Relaxed structures from a DFT study of the reaction MoCl5 → MoCl4* + Cl* (dissociative adsorption) on bare Si(100), with buckled dimers (p(2×2))

They can include metastable forms and reference structures, such as a clean host or a free molecule. Learned potentials proposed many of the starting structures, and made any amorphous part.

A slab (Cl5H16MoSi56, net moment 1 μB), relaxed in r2SCAN+rVV10 with the first 32 atoms held:
78
Lattice="10.8715 0 0 0 10.8715 0 0 0 27.5" pbc="T T F"
H 0.814 0.797 6.007
H 6.227 0.815 6
H 1.92 1.904 6.007
H 7.338 1.927 6
H 3.515 3.532 6.007
H 8.969 3.509 6
H 4.622 4.638 6.007
H 10.08 4.62 6
H 6.25 6.233 6.007
H 0.791 6.251 6
H 7.356 7.339 6.007
H 1.903 7.362 6
H 3.533 8.945 6
H 8.951 8.968 6.007
H 4.644 10.056 6
H 10.057 10.074 6.007
Si 0 0 6.928
Si 5.436 0 6.928
Si 2.718 2.718 6.928
Si 8.154 2.718 6.928
Si 0 5.436 6.928
Si 5.436 5.436 6.928
Si 2.718 8.154 6.928
Si 8.154 8.154 6.928
Si 4.077 1.359 8.287
Si 9.513 1.359 8.287
Si 1.359 4.077 8.287
Si 6.795 4.077 8.287
Si 4.077 6.795 8.287
Si 9.513 6.795 8.287
Si 1.359 9.513 8.287
Si 6.795 9.513 8.287
Si 8.137 0.03 9.638
Si 5.463 2.695 9.641
Si 8.165 5.419 9.641
Si 2.711 5.451 9.639
Si 0.033 8.132 9.644
Si 5.397 8.18 9.647
Si 2.731 10.851 9.649
Si 10.849 2.727 9.652
Si 4.086 4.073 10.924
Si 6.765 6.784 10.916
Si 9.521 9.526 10.907
Si 1.35 1.338 10.951
Si 6.798 1.362 11.078
Si 9.507 4.078 11.067
Si 1.396 6.802 11.07
Si 4.059 9.517 11.094
Si 2.725 2.712 12.237
Si 8.128 8.175 12.176
Si 5.427 5.428 12.277
Si 10.869 10.837 12.301
Si 0.034 5.429 12.421
Si 5.426 0.013 12.469
Si 8.144 2.735 12.481
Si 2.727 8.147 12.529
Si 9.457 6.872 13.572
Si 9.583 1.338 13.736
Si 4.017 1.438 13.736
Si 1.436 4.016 13.704
Si 6.854 9.453 13.688
Si 6.72 4.14 13.765
Si 4.174 6.731 13.792
Si 1.292 9.548 13.829
Si 7.756 5.95 14.848
Si 0.525 2.227 14.903
Si 6.062 7.608 14.907
Si 10.222 8.657 14.869
Si 8.621 10.411 14.855
Si 2.217 0.524 14.954
Si 4.911 3.239 14.952
Si 3.206 4.933 14.95
Cl 2.527 5.466 16.838
Cl 2.776 0.024 16.889
Cl 10.064 7.822 16.865
Mo 7.328 7.147 16.998
Cl 7.22 9.388 17.548
Cl 5.993 5.617 17.92

A slab (Cl5H16MoSi56, net moment 3 μB), relaxed in r2SCAN+rVV10 with the first 32 atoms held:
78
Lattice="10.8715 0 0 0 10.8715 0 0 0 27.5" pbc="T T F"
H 0.814 0.798 6.007
H 6.227 0.815 6
H 1.92 1.904 6.007
H 7.338 1.927 6
H 3.515 3.532 6.007
H 8.969 3.509 6
H 4.622 4.638 6.007
H 10.08 4.62 6
H 6.25 6.233 6.007
H 0.791 6.251 6
H 7.356 7.339 6.007
H 1.903 7.362 6
H 3.533 8.945 6
H 8.951 8.968 6.007
H 4.644 10.056 6
H 10.057 10.074 6.007
Si 0 0 6.928
Si 5.436 0 6.928
Si 2.718 2.718 6.928
Si 8.154 2.718 6.928
Si 0 5.436 6.928
Si 5.436 5.436 6.928
Si 2.718 8.154 6.928
Si 8.154 8.154 6.928
Si 4.077 1.359 8.287
Si 9.513 1.359 8.287
Si 1.359 4.077 8.287
Si 6.795 4.077 8.287
Si 4.077 6.795 8.287
Si 9.513 6.795 8.287
Si 1.359 9.513 8.287
Si 6.795 9.513 8.287
Si 8.15 0.008 9.649
Si 5.493 2.674 9.637
Si 10.83 2.759 9.639
Si 8.149 5.427 9.648
Si 2.704 5.452 9.639
Si 0.037 8.132 9.646
Si 5.397 8.182 9.648
Si 2.73 10.851 9.642
Si 1.324 1.356 10.894
Si 4.105 4.057 10.879
Si 6.757 6.795 10.942
Si 9.533 9.508 10.937
Si 6.83 1.344 11.099
Si 9.484 4.096 11.08
Si 1.379 6.8 11.08
Si 4.063 9.519 11.092
Si 2.731 2.697 12.152
Si 8.149 8.149 12.247
Si 10.87 0.016 12.281
Si 5.38 5.431 12.271
Si 10.844 5.469 12.447
Si 8.182 2.71 12.52
Si 2.714 8.163 12.512
Si 5.468 10.847 12.481
Si 1.414 3.99 13.565
Si 4.001 1.402 13.663
Si 6.712 4.119 13.76
Si 4.2 6.81 13.799
Si 9.519 6.947 13.776
Si 6.827 9.38 13.777
Si 1.216 9.527 13.756
Si 9.68 1.395 13.85
Si 7.444 6.198 14.524
Si 8.893 10.183 14.546
Si 2.131 0.55 14.803
Si 3.137 4.958 14.795
Si 4.815 3.247 14.85
Si 0.625 2.359 15.041
Si 5.866 7.749 15.226
Si 10.454 8.592 15.211
Cl 2.382 5.117 16.839
Cl 4.927 2.709 16.867
Cl 2.39 0.159 16.956
Mo 1.932 2.617 17.35
Cl 10.676 2.583 18.227
Cl 2.997 2.704 19.433

A slab (Cl5H16MoSi56, net moment 1 μB), relaxed in r2SCAN+rVV10 with the first 32 atoms held:
78
Lattice="10.8715 0 0 0 10.8715 0 0 0 27.5" pbc="T T F"
H 0.814 0.797 6.007
H 6.227 0.815 6
H 1.92 1.904 6.007
H 7.338 1.927 6
H 3.515 3.532 6.007
H 8.969 3.509 6
H 4.622 4.638 6.007
H 10.08 4.62 6
H 6.25 6.233 6.007
H 0.791 6.251 6
H 7.356 7.339 6.007
H 1.903 7.362 6
H 3.533 8.945 6
H 8.951 8.968 6.007
H 4.644 10.056 6
H 10.057 10.074 6.007
Si 0 0 6.928
Si 5.436 0 6.928
Si 2.718 2.718 6.928
Si 8.154 2.718 6.928
Si 0 5.436 6.928
Si 5.436 5.436 6.928
Si 2.718 8.154 6.928
Si 8.154 8.154 6.928
Si 4.077 1.359 8.287
Si 9.513 1.359 8.287
Si 1.359 4.077 8.287
Si 6.795 4.077 8.287
Si 4.077 6.795 8.287
Si 9.513 6.795 8.287
Si 1.359 9.513 8.287
Si 6.795 9.513 8.287
Si 8.136 0.018 9.645
Si 5.474 2.679 9.646
Si 2.704 5.441 9.645
Si 8.187 5.41 9.63
Si 0.03 8.118 9.645
Si 5.402 8.193 9.633
Si 2.71 0.009 9.654
Si 10.84 2.75 9.653
Si 4.072 4.037 10.914
Si 6.791 6.788 10.87
Si 9.513 9.501 10.913
Si 1.334 1.39 10.971
Si 6.823 1.362 11.103
Si 9.511 4.088 11.095
Si 1.356 6.765 11.083
Si 4.069 9.551 11.059
Si 5.462 5.405 12.169
Si 8.142 8.137 12.202
Si 2.711 2.745 12.308
Si 10.819 10.862 12.281
Si 2.731 8.156 12.417
Si 5.424 0.029 12.481
Si 8.176 2.731 12.522
Si 0.019 5.399 12.522
Si 4.218 6.757 13.587
Si 6.712 4.165 13.729
Si 9.418 6.842 13.701
Si 6.806 9.407 13.684
Si 1.323 9.572 13.676
Si 4.024 1.451 13.782
Si 9.707 1.451 13.846
Si 1.397 3.954 13.847
Si 8.762 10.328 14.523
Si 3.235 5.064 14.846
Si 10.365 8.667 14.807
Si 2.17 0.516 14.88
Si 4.896 3.307 14.948
Si 7.618 5.968 14.947
Si 5.879 7.672 14.994
Si 0.515 2.271 15.32
Cl 2.859 6.144 16.684
Cl 2.812 10.339 16.707
Cl 8.285 5.339 16.797
Mo 4.668 8.415 17.024
Cl 6.136 10.188 17.228
Cl 5.652 7 18.504

A slab (Cl5H16MoSi56, net moment 1 μB), relaxed in r2SCAN+rVV10 with the first 32 atoms held:
78
Lattice="10.8715 0 0 0 10.8715 0 0 0 27.5" pbc="T T F"
H 0.814 0.797 6.007
H 6.227 0.815 6
H 1.92 1.904 6.007
H 7.338 1.927 6
H 3.515 3.532 6.007
H 8.969 3.509 6
H 4.622 4.638 6.007
H 10.08 4.62 6
H 6.25 6.233 6.007
H 0.791 6.251 6
H 7.356 7.339 6.007
H 1.903 7.362 6
H 3.533 8.945 6
H 8.951 8.968 6.007
H 4.644 10.056 6
H 10.057 10.074 6.007
Si 0 0 6.928
Si 5.436 0 6.928
Si 2.718 2.718 6.928
Si 8.154 2.718 6.928
Si 0 5.436 6.928
Si 5.436 5.436 6.928
Si 2.718 8.154 6.928
Si 8.154 8.154 6.928
Si 4.077 1.359 8.287
Si 9.513 1.359 8.287
Si 1.359 4.077 8.287
Si 6.795 4.077 8.287
Si 4.077 6.795 8.287
Si 9.513 6.795 8.287
Si 1.359 9.513 8.287
Si 6.795 9.513 8.287
Si 8.124 0.026 9.649
Si 5.467 2.684 9.647
Si 10.852 2.734 9.639
Si 8.165 5.421 9.639
Si 2.702 5.457 9.645
Si 0.025 8.133 9.644
Si 5.407 8.186 9.645
Si 2.745 10.847 9.644
Si 1.362 1.354 10.919
Si 4.089 4.072 10.912
Si 6.786 6.801 10.922
Si 9.512 9.519 10.914
Si 6.778 1.34 11.111
Si 9.492 4.062 11.056
Si 1.385 6.819 11.083
Si 4.083 9.524 11.094
Si 2.763 2.685 12.228
Si 5.416 5.447 12.242
Si 8.123 8.196 12.234
Si 0.012 10.853 12.241
Si 10.865 5.429 12.409
Si 8.148 2.716 12.484
Si 2.738 8.176 12.509
Si 5.423 10.861 12.543
Si 1.409 3.996 13.644
Si 9.581 1.278 13.719
Si 6.711 4.146 13.724
Si 9.435 6.84 13.657
Si 3.909 1.358 13.802
Si 4.252 6.82 13.753
Si 6.79 9.346 13.801
Si 1.383 9.691 13.756
Si 3.242 4.947 14.743
Si 10.379 8.685 14.747
Si 0.64 2.092 14.8
Si 7.521 6.079 14.806
Si 4.889 3.214 14.875
Si 8.645 10.33 14.869
Si 2.299 0.409 15.294
Si 5.839 7.739 15.291
Mo 10.841 5.436 16.693
Cl 10.818 2.96 16.76
Cl 8.369 5.408 16.78
Cl 2.472 5.465 16.762
Cl 0.007 7.934 16.778
Cl 0.003 5.446 18.971

A slab (Cl5H16MoSi56, net moment 3 μB), relaxed in r2SCAN+rVV10 with the first 32 atoms held:
78
Lattice="10.8715 0 0 0 10.8715 0 0 0 27.5" pbc="T T F"
H 0.814 0.798 6.007
H 6.227 0.815 6
H 1.92 1.904 6.007
H 7.338 1.927 6
H 3.515 3.532 6.007
H 8.969 3.509 6
H 4.622 4.638 6.007
H 10.08 4.62 6
H 6.25 6.233 6.007
H 0.791 6.251 6
H 7.356 7.339 6.007
H 1.903 7.362 6
H 3.533 8.945 6
H 8.951 8.968 6.007
H 4.644 10.056 6
H 10.057 10.074 6.007
Si 0 0 6.928
Si 5.436 0 6.928
Si 2.718 2.718 6.928
Si 8.154 2.718 6.928
Si 0 5.436 6.928
Si 5.436 5.436 6.928
Si 2.718 8.154 6.928
Si 8.154 8.154 6.928
Si 4.077 1.359 8.287
Si 9.513 1.359 8.287
Si 1.359 4.077 8.287
Si 6.795 4.077 8.287
Si 4.077 6.795 8.287
Si 9.513 6.795 8.287
Si 1.359 9.513 8.287
Si 6.795 9.513 8.287
Si 8.139 0.01 9.634
Si 5.453 2.685 9.645
Si 2.697 5.445 9.641
Si 8.165 5.435 9.649
Si 0.044 8.101 9.638
Si 2.74 10.859 9.64
Si 10.841 2.767 9.65
Si 5.414 8.181 9.652
Si 1.361 1.379 10.905
Si 4.056 4.055 10.924
Si 9.518 9.475 10.881
Si 6.786 6.8 10.953
Si 6.803 1.349 11.068
Si 9.514 4.133 11.096
Si 1.37 6.76 11.1
Si 4.069 9.519 11.081
Si 5.393 5.435 12.241
Si 0.005 10.847 12.154
Si 2.681 2.73 12.28
Si 8.168 8.165 12.274
Si 8.147 2.749 12.434
Si 2.732 8.128 12.47
Si 5.457 10.859 12.479
Si 10.866 5.459 12.571
Si 9.606 1.305 13.593
Si 1.235 9.531 13.64
Si 4.063 1.456 13.71
Si 6.726 4.15 13.724
Si 1.385 3.969 13.842
Si 4.184 6.754 13.76
Si 6.809 9.373 13.757
Si 9.543 7.014 13.861
Si 7.452 6.231 14.526
Si 2.18 0.491 14.708
Si 8.708 10.363 14.737
Si 0.429 2.094 15.022
Si 4.92 3.264 14.957
Si 3.204 4.969 14.958
Si 5.83 7.74 15.173
Si 10.485 8.765 15.213
Mo 10.834 0.206 16.667
Cl 8.33 0.293 16.747
Cl 2.472 10.75 16.778
Cl 5.423 2.726 16.889
Cl 2.737 5.471 16.91
Cl 0.046 1.068 18.786
